Relaxed crystal structures

Ca2BeSb2 (Ibam), relaxed in r2SCAN+rVV10:
{"group": "Ibam", "cell": {"a": 6.477, "b": 12.767, "c": 6.337}, "sites": [["Ca", "8j", 0.2047, 0.3638, 0], ["Be", "4a", 0, 0, 0.25], ["Sb", "8j", 0.2118, 0.1143, 0]]}

CaSb2 (P21/m), relaxed in r2SCAN+rVV10:
{"group": "P2_1/m", "cell": {"a": 4.724, "b": 4.18, "c": 8.976, "beta": 103.85}, "sites": [["Ca", "2e", 0.8484, 0.25, 0.2848], ["Sb", "2e", 0.2225, 0.25, 0.0168], ["Sb", "2e", 0.5984, 0.25, 0.6153]]}

Ca4LaSb4 (P6322), relaxed in r2SCAN+rVV10:
{"group": "P6_322", "cell": {"a": 9.331, "c": 7.34}, "sites": [["Ca", "2c", "1/3", "2/3", 0.25], ["Ca", "6g", 0.7429, 0, 0], ["La", "2d", "1/3", "2/3", 0.75], ["Sb", "2b", 0, 0, 0.25], ["Sb", "6g", 0.4056, 0, 0]]}

Ca3La2Sb4 (P63/mcm), relaxed in r2SCAN+rVV10:
{"group": "P6_3/mcm", "cell": {"a": 8.929, "c": 8.618}, "sites": [["Ca", "6g", 0.2332, 0, 0.25], ["La", "4d", "1/3", "2/3", 0], ["Sb", "2b", 0, 0, 0], ["Sb", "6g", 0.5738, 0, 0.25]]}

Ca5Sb4 (Cmce), relaxed in r2SCAN+rVV10:
{"group": "Cmce", "cell": {"a": 16.182, "b": 8.196, "c": 8.212}, "sites": [["Ca", "4a", 0, 0, 0], ["Ca", "16g", 0.1463, 0.1685, 0.3351], ["Sb", "8f", 0, 0.3767, 0.1235], ["Sb", "8d", 0.1986, 0, 0]]}

Ca3ScSb3 (R3c), relaxed in r2SCAN+rVV10:
{"group": "R3c", "cell": {"a": 13.213, "c": 7.815}, "sites": [["Sc", "6a", 0, 0, 0.149], ["Ca", "18b", 0.8816, 0.263, 0.6254], ["Sb", "18b", 0.8432, 0.0396, 0.4243]]}

Ca3YSb3 (C2), relaxed in r2SCAN+rVV10:
{"group": "C2", "cell": {"a": 13.176, "b": 9.366, "c": 9.366, "beta": 134.63}, "sites": [["Ca", "4c", 0.0672, 0, 0.3892], ["Ca", "4c", 0.1761, 0.2431, 0.1017], ["Ca", "4c", 0.1758, 0.3913, 0.7494], ["Y", "4c", 0.0723, 0.6401, 0.254], ["Sb", "2a", 0, 0.9339, 0], ["Sb", "2b", 0, 0.695, 0.5], ["Sb", "4c", 0.1305, 0.321, 0.3798], ["Sb", "4c", 0.2405, 0.5698, 0.1205]]}

Ca3YSb3 (Cc), relaxed in r2SCAN+rVV10:
{"group": "Cc", "cell": {"a": 9.377, "b": 13.171, "c": 8.139, "beta": 125.07}, "sites": [["Ca", "4a", 0, 0.0008, 0], ["Ca", "4a", 0.1003, 0.2484, 0.2128], ["Ca", "4a", 0.3136, 0.1791, 0.8472], ["Y", "4a", 0.0682, 0.4267, 0.8525], ["Sb", "4a", 0.2417, 0.3803, 0.6039], ["Sb", "4a", 0.3169, 0.0605, 0.4823], ["Sb", "4a", 0.4272, 0.3101, 0.2233]]}
